Relaxed surfaces of CuNi2O4 (Fd-3m)

Miller indices refer to the conventional cell with roughly a = 8.3 Å. A slab's termination, or an adsorbate's site, needn't be the most stable one. Unless it was free, the lattice is the bulk crystal's, which may come from another functional.

A (111) slab (8 Cu, 16 Ni and 32 O atoms, net moment 8 μB), relaxed in r2SCAN:
56
Lattice="5.7364 0 0 0 9.9357 0 0 0 23.5074" pbc="T T F"
Ni 4.302 2.515 7.103
Cu 1.434 4.224 8.067
O 4.302 0.991 8.163
O 3.002 3.312 8.168
O 5.603 3.312 8.168
Cu 4.302 9.096 8.203
O 1.434 5.976 8.438
O 0.121 8.189 8.44
O 2.747 8.189 8.44
O 1.434 0.783 8.486
O 4.302 5.858 8.515
Ni 0.018 1.663 9.36
Ni 2.85 1.663 9.36
Ni 4.302 4.193 9.372
Ni 0.013 6.64 9.441
Ni 2.856 6.64 9.441
Ni 1.434 9.086 9.432
O 4.302 2.516 10.284
O 1.434 7.447 10.413
O 0.173 0.052 10.557
O 2.696 0.052 10.557
O 1.434 2.321 10.583
O 3 5.087 10.575
O 5.605 5.087 10.575
O 4.302 7.268 10.553
Cu 4.302 9.116 11.16
Cu 1.434 4.134 11.276
Ni 1.434 0.827 11.742
Ni 4.302 5.797 11.766
Cu 4.302 2.49 12.231
Cu 1.434 7.444 12.348
O 0.132 1.537 12.933
O 2.737 1.537 12.933
O 4.302 4.303 12.925
O 3.041 6.572 12.95
O 5.564 6.572 12.95
O 1.434 9.291 12.954
O 4.302 9.112 13.094
O 1.434 4.108 13.224
Ni 1.434 2.431 14.136
Ni 2.886 4.961 14.147
Ni 5.718 4.961 14.147
Ni 4.302 7.473 14.076
Ni 2.881 9.919 14.066
Ni 5.724 9.919 14.066
O 1.434 0.766 14.993
O 4.302 5.841 15.021
O 4.302 0.648 15.07
O 2.99 8.37 15.068
O 5.615 8.37 15.068
O 0.133 3.312 15.339
O 2.735 3.312 15.339
O 1.434 5.632 15.345
Cu 1.434 7.464 15.304
Cu 4.302 2.4 15.441
Ni 1.434 4.108 16.405

A (111) slab with H2O added as an adsorbate (16 Cu, 2 H, 32 Ni and 65 O atoms, net moment 12 μB), relaxed in r2SCAN with the first 58 atoms held:
115
Lattice="5.7364 9.9357 0 -5.7364 9.9357 0 0 0 23.5074" pbc="T T F"
Ni -1.434 2.515 5.853
Ni -1.434 12.451 5.853
Cu 1.434 4.224 6.817
Cu 1.434 14.159 6.817
O -0.133 3.312 6.918
O -1.434 10.927 6.913
O 4.302 10.927 6.913
O -2.735 13.248 6.918
O -0.133 13.248 6.918
O 3.002 13.248 6.918
Cu -1.434 9.096 6.953
Cu 4.302 9.096 6.953
O 1.434 5.976 7.188
O -2.99 8.189 7.19
O 0.121 8.189 7.19
O 2.747 8.189 7.19
O -4.302 10.718 7.236
O 1.434 10.718 7.236
O 1.434 15.912 7.188
O 0.121 18.125 7.19
O -1.434 5.858 7.265
O -1.434 15.794 7.265
Ni 0.018 1.663 8.11
Ni -1.434 4.193 8.122
Ni -2.886 11.599 8.11
Ni 0.018 11.599 8.11
Ni 2.85 11.599 8.11
Ni -1.434 14.128 8.122
Ni -2.881 6.64 8.191
Ni 0.013 6.64 8.191
Ni 2.856 6.64 8.191
Ni -4.302 9.086 8.182
Ni 1.434 9.086 8.182
Ni 0.013 16.576 8.191
O -1.434 2.516 9.034
O -1.434 12.452 9.034
O 1.434 7.447 9.163
O 1.434 17.383 9.163
O -2.737 5.087 9.325
O -0.132 5.087 9.325
O -1.434 7.268 9.303
O -5.564 9.987 9.307
O -3.041 9.987 9.307
O 0.173 9.987 9.307
O 2.696 9.987 9.307
O -4.302 12.257 9.333
O 1.434 12.257 9.333
O -2.737 15.023 9.325
O -0.132 15.023 9.325
O -1.434 17.204 9.303
Cu -1.434 9.116 9.91
Cu 4.302 9.116 9.91
Cu 1.434 4.134 10.026
Cu 1.434 14.069 10.026
Ni -1.434 5.797 10.516
Ni -4.302 10.763 10.492
Ni 1.434 10.763 10.492
Ni -1.434 15.732 10.516
Cu -1.432 2.489 10.979
Cu -1.436 12.43 10.98
Cu 1.437 7.435 11.097
Cu -4.302 7.463 11.104
O 0.141 1.561 11.698
O -1.463 4.305 11.667
O -0.159 6.547 11.722
O -2.686 6.59 11.697
O 3.039 6.559 11.721
O -4.314 9.305 11.726
O 1.422 9.286 11.697
O 2.751 11.445 11.668
O -2.983 11.452 11.669
O 0.14 11.487 11.703
O -1.439 14.242 11.658
O -0.166 16.501 11.715
O 4.286 9.106 11.846
O 1.435 4.177 11.943
O -1.441 9.107 11.851
O 1.444 14.044 11.978
Ni -1.431 7.468 12.835
Ni 4.292 7.474 12.837
Ni -2.857 9.918 12.835
Ni -0.015 9.91 12.825
Ni 2.854 9.908 12.811
Ni 5.698 9.931 12.841
Ni -4.296 12.409 12.835
Ni -2.829 4.955 12.89
Ni 0.002 4.989 12.896
Ni 1.433 12.365 12.885
Ni -2.843 14.916 12.888
Ni -0.002 14.909 12.901
O 1.425 10.697 13.744
O -1.419 5.832 13.773
O -2.762 8.35 13.818
O -0.107 8.358 13.825
O 2.945 8.354 13.808
O -1.438 10.559 13.85
O 4.241 10.571 13.834
O -4.304 10.749 13.788
O -1.424 15.774 13.775
O -0.154 18.318 13.848
O -2.959 13.276 13.925
O 0.11 3.415 14.01
Cu 1.395 17.402 14.04
Cu -1.371 2.395 14.126
Cu 1.417 7.392 14.075
Cu -1.399 12.329 14.113
O 2.738 13.181 14.067
O 0.112 13.338 14.107
O 1.532 15.576 14.096
O 1.49 5.576 14.186
Ni 1.486 14.04 15.139
Ni 1.493 3.955 15.198
H -4.32 11.455 15.34
O -4.308 12.091 16.123
H -3.569 11.805 16.669

A (111) slab (16 Cu, 32 Ni and 64 O atoms, net moment 16 μB), relaxed in r2SCAN with the first 58 atoms held:
112
Lattice="5.7364 9.9357 0 -5.7364 9.9357 0 0 0 23.5074" pbc="T T F"
Ni -1.434 2.515 5.853
Ni -1.434 12.451 5.853
Cu 1.434 4.224 6.817
Cu 1.434 14.159 6.817
O -0.133 3.312 6.918
O -1.434 10.927 6.913
O 4.302 10.927 6.913
O -2.735 13.248 6.918
O -0.133 13.248 6.918
O 3.002 13.248 6.918
Cu -1.434 9.096 6.953
Cu 4.302 9.096 6.953
O 1.434 5.976 7.188
O -2.99 8.189 7.19
O 0.121 8.189 7.19
O 2.747 8.189 7.19
O -4.302 10.718 7.236
O 1.434 10.718 7.236
O 1.434 15.912 7.188
O 0.121 18.125 7.19
O -1.434 5.858 7.265
O -1.434 15.794 7.265
Ni 0.018 1.663 8.11
Ni -1.434 4.193 8.122
Ni -2.886 11.599 8.11
Ni 0.018 11.599 8.11
Ni 2.85 11.599 8.11
Ni -1.434 14.128 8.122
Ni -2.881 6.64 8.191
Ni 0.013 6.64 8.191
Ni 2.856 6.64 8.191
Ni -4.302 9.086 8.182
Ni 1.434 9.086 8.182
Ni 0.013 16.576 8.191
O -1.434 2.516 9.034
O -1.434 12.452 9.034
O 1.434 7.447 9.163
O 1.434 17.383 9.163
O -2.737 5.087 9.325
O -0.132 5.087 9.325
O -1.434 7.268 9.303
O -5.564 9.987 9.307
O -3.041 9.987 9.307
O 0.173 9.987 9.307
O 2.696 9.987 9.307
O -4.302 12.257 9.333
O 1.434 12.257 9.333
O -2.737 15.023 9.325
O -0.132 15.023 9.325
O -1.434 17.204 9.303
Cu -1.434 9.116 9.91
Cu 4.302 9.116 9.91
Cu 1.434 4.134 10.026
Cu 1.434 14.069 10.026
Ni -1.434 5.797 10.516
Ni -4.302 10.763 10.492
Ni 1.434 10.763 10.492
Ni -1.434 15.732 10.516
Cu -1.438 2.495 10.977
Cu -1.437 12.43 10.978
Cu -4.299 7.447 11.096
Cu 1.438 7.444 11.096
O 0.14 1.565 11.701
O -1.453 4.304 11.676
O -2.685 6.587 11.694
O -0.158 6.558 11.712
O 3.052 6.585 11.691
O -4.325 9.293 11.706
O 1.412 9.291 11.703
O -2.987 11.445 11.664
O 2.751 11.442 11.664
O 0.143 11.499 11.698
O -1.453 14.238 11.679
O -0.16 16.496 11.709
O -1.455 9.114 11.843
O 4.282 9.108 11.843
O 1.449 4.117 11.985
O 1.456 14.043 11.981
Ni -1.442 7.478 12.825
Ni 4.294 7.471 12.825
Ni -2.885 9.916 12.811
Ni -0.039 9.931 12.82
Ni 2.85 9.908 12.809
Ni 5.696 9.925 12.821
Ni -2.813 4.956 12.892
Ni 0.011 4.985 12.907
Ni -4.305 12.373 12.888
Ni 1.441 12.368 12.885
Ni -2.816 14.893 12.895
Ni 0.014 14.91 12.907
O -4.325 10.707 13.744
O 1.417 10.705 13.742
O -1.409 5.852 13.771
O 2.947 8.342 13.794
O -2.786 8.35 13.796
O -0.158 8.395 13.839
O -1.488 10.581 13.823
O 4.241 10.563 13.831
O -1.41 15.782 13.772
O -0.154 18.321 13.836
Cu 1.381 17.39 14.05
O 0.107 3.444 14.145
O 1.568 5.643 14.11
Cu 1.372 7.46 14.058
O -2.996 13.166 14.068
O 2.765 13.166 14.058
O 0.13 13.343 14.141
O 1.56 15.568 14.106
Cu -1.344 2.373 14.172
Cu -1.364 12.33 14.182
Ni 1.529 14.031 15.147
Ni 1.514 4.109 15.154

A (111) slab with NH3 added as an adsorbate (16 Cu, 3 H, 1 N, 32 Ni and 64 O atoms, net moment 16 μB), relaxed in r2SCAN with the first 58 atoms held:
116
Lattice="5.7364 9.9357 0 -5.7364 9.9357 0 0 0 23.5074" pbc="T T F"
Ni -1.434 2.515 5.853
Ni -1.434 12.451 5.853
Cu 1.434 4.224 6.817
Cu 1.434 14.159 6.817
O -0.133 3.312 6.918
O -1.434 10.927 6.913
O 4.302 10.927 6.913
O -2.735 13.248 6.918
O -0.133 13.248 6.918
O 3.002 13.248 6.918
Cu -1.434 9.096 6.953
Cu 4.302 9.096 6.953
O 1.434 5.976 7.188
O -2.99 8.189 7.19
O 0.121 8.189 7.19
O 2.747 8.189 7.19
O -4.302 10.718 7.236
O 1.434 10.718 7.236
O 1.434 15.912 7.188
O 0.121 18.125 7.19
O -1.434 5.858 7.265
O -1.434 15.794 7.265
Ni 0.018 1.663 8.11
Ni -1.434 4.193 8.122
Ni -2.886 11.599 8.11
Ni 0.018 11.599 8.11
Ni 2.85 11.599 8.11
Ni -1.434 14.128 8.122
Ni -2.881 6.64 8.191
Ni 0.013 6.64 8.191
Ni 2.856 6.64 8.191
Ni -4.302 9.086 8.182
Ni 1.434 9.086 8.182
Ni 0.013 16.576 8.191
O -1.434 2.516 9.034
O -1.434 12.452 9.034
O 1.434 7.447 9.163
O 1.434 17.383 9.163
O -2.737 5.087 9.325
O -0.132 5.087 9.325
O -1.434 7.268 9.303
O -5.564 9.987 9.307
O -3.041 9.987 9.307
O 0.173 9.987 9.307
O 2.696 9.987 9.307
O -4.302 12.257 9.333
O 1.434 12.257 9.333
O -2.737 15.023 9.325
O -0.132 15.023 9.325
O -1.434 17.204 9.303
Cu -1.434 9.116 9.91
Cu 4.302 9.116 9.91
Cu 1.434 4.134 10.026
Cu 1.434 14.069 10.026
Ni -1.434 5.797 10.516
Ni -4.302 10.763 10.492
Ni 1.434 10.763 10.492
Ni -1.434 15.732 10.516
Cu -1.433 2.489 10.979
Cu -1.435 12.424 10.979
Cu 1.434 7.433 11.098
Cu -4.302 7.456 11.103
O 0.13 1.539 11.686
O -1.441 4.303 11.663
O -2.694 6.576 11.704
O -0.166 6.553 11.721
O 3.035 6.553 11.721
O -4.302 9.301 11.718
O 1.434 9.284 11.696
O -2.998 11.475 11.686
O 0.129 11.464 11.68
O 2.74 11.464 11.68
O -1.427 14.239 11.663
O -0.174 16.512 11.704
O -1.432 9.108 11.849
O 4.3 9.108 11.849
O 1.434 4.173 11.95
O 1.434 14.032 11.973
Ni -1.431 7.471 12.835
Ni 4.299 7.471 12.835
Ni -2.849 9.924 12.83
Ni -0.004 9.91 12.816
Ni 2.872 9.91 12.816
Ni 5.717 9.924 12.83
Ni -2.847 4.953 12.894
Ni -0.01 4.982 12.896
Ni -4.302 12.409 12.859
Ni 1.434 12.357 12.881
Ni -2.858 14.918 12.896
Ni -0.021 14.889 12.894
O 1.434 10.696 13.741
O -1.43 5.832 13.774
O -2.744 8.369 13.83
O -0.102 8.364 13.82
O 2.97 8.364 13.82
O -1.407 10.574 13.832
O 4.275 10.574 13.832
O -4.302 10.731 13.769
O -1.438 15.767 13.774
O -0.124 18.305 13.83
O 0.123 3.388 14.005
Cu -4.302 7.456 14.037
O -2.991 13.324 14.005
Cu 1.434 7.421 14.069
Cu -1.476 12.34 14.111
Cu 4.344 12.34 14.111
O 0.121 13.234 14.08
O 2.747 13.234 14.08
O 1.434 15.561 14.093
O 1.434 5.604 14.161
Ni 1.434 14.022 15.129
Ni 1.434 4.049 15.242
H -4.302 11.595 15.617
N -4.302 12.317 16.356
H 0.618 2.21 16.933
H -3.486 12.146 16.933

A (111) slab with NH3 added as an adsorbate (16 Cu, 3 H, 1 N, 32 Ni and 64 O atoms, net moment 14 μB), relaxed in r2SCAN with the first 58 atoms held:
116
Lattice="5.7364 9.9357 0 -5.7364 9.9357 0 0 0 23.5074" pbc="T T F"
Ni -1.434 2.515 5.853
Ni -1.434 12.451 5.853
Cu 1.434 4.224 6.817
Cu 1.434 14.159 6.817
O -0.133 3.312 6.918
O -1.434 10.927 6.913
O 4.302 10.927 6.913
O -2.735 13.248 6.918
O -0.133 13.248 6.918
O 3.002 13.248 6.918
Cu -1.434 9.096 6.953
Cu 4.302 9.096 6.953
O 1.434 5.976 7.188
O -2.99 8.189 7.19
O 0.121 8.189 7.19
O 2.747 8.189 7.19
O -4.302 10.718 7.236
O 1.434 10.718 7.236
O 1.434 15.912 7.188
O 0.121 18.125 7.19
O -1.434 5.858 7.265
O -1.434 15.794 7.265
Ni 0.018 1.663 8.11
Ni -1.434 4.193 8.122
Ni -2.886 11.599 8.11
Ni 0.018 11.599 8.11
Ni 2.85 11.599 8.11
Ni -1.434 14.128 8.122
Ni -2.881 6.64 8.191
Ni 0.013 6.64 8.191
Ni 2.856 6.64 8.191
Ni -4.302 9.086 8.182
Ni 1.434 9.086 8.182
Ni 0.013 16.576 8.191
O -1.434 2.516 9.034
O -1.434 12.452 9.034
O 1.434 7.447 9.163
O 1.434 17.383 9.163
O -2.737 5.087 9.325
O -0.132 5.087 9.325
O -1.434 7.268 9.303
O -5.564 9.987 9.307
O -3.041 9.987 9.307
O 0.173 9.987 9.307
O 2.696 9.987 9.307
O -4.302 12.257 9.333
O 1.434 12.257 9.333
O -2.737 15.023 9.325
O -0.132 15.023 9.325
O -1.434 17.204 9.303
Cu -1.434 9.116 9.91
Cu 4.302 9.116 9.91
Cu 1.434 4.134 10.026
Cu 1.434 14.069 10.026
Ni -1.434 5.797 10.516
Ni -4.302 10.763 10.492
Ni 1.434 10.763 10.492
Ni -1.434 15.732 10.516
Cu -1.437 2.494 10.98
Cu -1.417 12.436 10.985
Cu 1.451 7.451 11.098
Cu 1.424 17.375 11.103
O -2.967 11.441 11.638
O 0.154 1.57 11.705
O -1.404 4.312 11.701
O -2.699 6.573 11.7
O -0.186 6.614 11.668
O 3.034 6.556 11.716
O -4.312 9.294 11.713
O 1.435 9.295 11.714
O 0.152 11.491 11.704
O 2.75 11.46 11.657
O -1.433 14.234 11.698
O -0.177 16.498 11.713
O 4.299 9.121 11.847
O -1.431 9.128 11.855
O 1.356 4.081 11.969
O 1.446 14.027 11.975
Ni -1.434 7.482 12.82
Ni 4.297 7.471 12.832
Ni -2.857 9.943 12.815
Ni -0.006 9.938 12.829
Ni 2.88 9.934 12.812
Ni 5.719 9.938 12.816
Ni 1.393 2.439 12.867
Ni -2.84 4.941 12.891
Ni 2.84 4.932 12.917
Ni -0.035 4.957 12.865
Ni 1.462 12.366 12.887
Ni -0.007 14.881 12.913
O -4.313 10.731 13.736
O 1.453 10.72 13.744
O -1.43 5.84 13.754
O -2.753 8.379 13.82
O -0.095 8.353 13.804
O 2.967 8.372 13.815
O 4.293 10.645 13.788
O -1.445 10.666 13.797
O -1.432 15.768 13.777
O -0.117 18.317 13.811
Cu 1.455 7.368 14.023
O 2.817 13.181 13.994
O 1.458 15.532 14.049
Cu 1.427 17.367 14.003
O 1.301 5.515 14.055
Cu -1.482 12.472 14.14
O -3.187 13.211 14.064
O 0.175 13.267 14.123
Cu -1.326 2.357 14.539
Ni 0.887 3.819 14.898
Ni 1.557 13.996 15.229
O -0.553 3.387 15.794
H -1.962 4.265 16.371
H -2.716 5.723 16.359
N 2.863 14.673 16.554
H 2.659 14.588 17.543

A (111) slab (16 Cu, 32 Ni and 64 O atoms, net moment 16 μB), relaxed in r2SCAN with the first 58 atoms held:
112
Lattice="5.7364 9.9357 0 -5.7364 9.9357 0 0 0 23.5074" pbc="T T F"
Ni -1.434 2.515 5.853
Ni -1.434 12.451 5.853
Cu 1.434 4.224 6.817
Cu 1.434 14.159 6.817
O -0.133 3.312 6.918
O -1.434 10.927 6.913
O 4.302 10.927 6.913
O -2.735 13.248 6.918
O -0.133 13.248 6.918
O 3.002 13.248 6.918
Cu -1.434 9.096 6.953
Cu 4.302 9.096 6.953
O 1.434 5.976 7.188
O -2.99 8.189 7.19
O 0.121 8.189 7.19
O 2.747 8.189 7.19
O -4.302 10.718 7.236
O 1.434 10.718 7.236
O 1.434 15.912 7.188
O 0.121 18.125 7.19
O -1.434 5.858 7.265
O -1.434 15.794 7.265
Ni 0.018 1.663 8.11
Ni -1.434 4.193 8.122
Ni -2.886 11.599 8.11
Ni 0.018 11.599 8.11
Ni 2.85 11.599 8.11
Ni -1.434 14.128 8.122
Ni -2.881 6.64 8.191
Ni 0.013 6.64 8.191
Ni 2.856 6.64 8.191
Ni -4.302 9.086 8.182
Ni 1.434 9.086 8.182
Ni 0.013 16.576 8.191
O -1.434 2.516 9.034
O -1.434 12.452 9.034
O 1.434 7.447 9.163
O 1.434 17.383 9.163
O -2.737 5.087 9.325
O -0.132 5.087 9.325
O -1.434 7.268 9.303
O -5.564 9.987 9.307
O -3.041 9.987 9.307
O 0.173 9.987 9.307
O 2.696 9.987 9.307
O -4.302 12.257 9.333
O 1.434 12.257 9.333
O -2.737 15.023 9.325
O -0.132 15.023 9.325
O -1.434 17.204 9.303
Cu -1.434 9.116 9.91
Cu 4.302 9.116 9.91
Cu 1.434 4.134 10.026
Cu 1.434 14.069 10.026
Ni -1.434 5.797 10.516
Ni -4.302 10.763 10.492
Ni 1.434 10.763 10.492
Ni -1.434 15.732 10.516
Cu -1.432 2.496 10.978
Cu -1.42 12.44 10.985
Cu 1.451 7.457 11.096
Cu 1.422 17.37 11.103
O -2.969 11.442 11.64
O 2.76 11.455 11.646
O 0.153 1.56 11.701
O -1.404 4.31 11.697
O -2.701 6.57 11.702
O -0.184 6.618 11.662
O 3.035 6.567 11.713
O -4.308 9.291 11.707
O 1.437 9.298 11.714
O 0.156 11.498 11.705
O -1.458 14.236 11.693
O -0.176 16.494 11.721
O 4.302 9.12 11.848
O -1.43 9.13 11.852
O 1.35 4.075 11.969
O 1.436 14.043 11.989
Ni -1.432 7.482 12.815
Ni 4.294 7.473 12.833
Ni -2.859 9.937 12.81
Ni -0.004 9.937 12.829
Ni 2.886 9.943 12.811
Ni 5.72 9.933 12.816
Ni 1.385 2.426 12.864
Ni 2.83 4.934 12.916
Ni -2.837 4.951 12.898
Ni -0.039 4.964 12.861
Ni 1.454 12.367 12.883
Ni -0.023 14.89 12.926
O -1.423 5.846 13.744
O -4.311 10.719 13.734
O 1.457 10.72 13.742
O -2.755 8.379 13.812
O -0.093 8.352 13.798
O 2.971 8.383 13.817
O -1.449 10.654 13.799
O 4.305 10.67 13.774
O -1.451 15.776 13.78
O -0.118 18.319 13.816
Cu 1.462 7.378 14.032
O 2.801 13.18 14.015
O 1.298 5.525 14.051
O -3.215 13.2 14.072
O 0.108 13.27 14.13
O 1.472 15.545 14.116
Cu 1.428 17.381 14.062
Cu -1.527 12.445 14.166
Cu -1.305 2.377 14.552
Ni 0.857 3.812 14.882
Ni 1.523 13.976 15.142
O -0.551 3.433 15.771
